Relaxed structures from a DFT study of Nb3Si (P42/n)

They can include metastable forms and reference structures, such as a clean host or a free molecule. Learned potentials proposed many of the starting structures, and made any amorphous part.

A crystal (Nb3Si), relaxed in rev-vdW-DF2:
{"group": "P4_2/n", "origin": 2, "cell": {"a": 10.223, "c": 5.184}, "sites": [["Nb", "8g", 0.0367, 0.941, 0.7637], ["Nb", "8g", 0.1037, 0.265, 0.9766], ["Nb", "8g", 0.1539, 0.8346, 0.2832], ["Si", "8g", 0.0443, 0.2767, 0.4709]]}

A crystal (Nb3Si), relaxed in rev-vdW-DF2:
{"group": "I-4", "cell": {"a": 10.272, "c": 5.141}, "sites": [["Nb", "8g", 0.0124, 0.6439, 0.4846], ["Nb", "8g", 0.0819, 0.0958, 0.2624], ["Nb", "8g", 0.1945, 0.2166, 0.7449], ["Si", "8g", 0.0241, 0.7086, 0.9827]]}
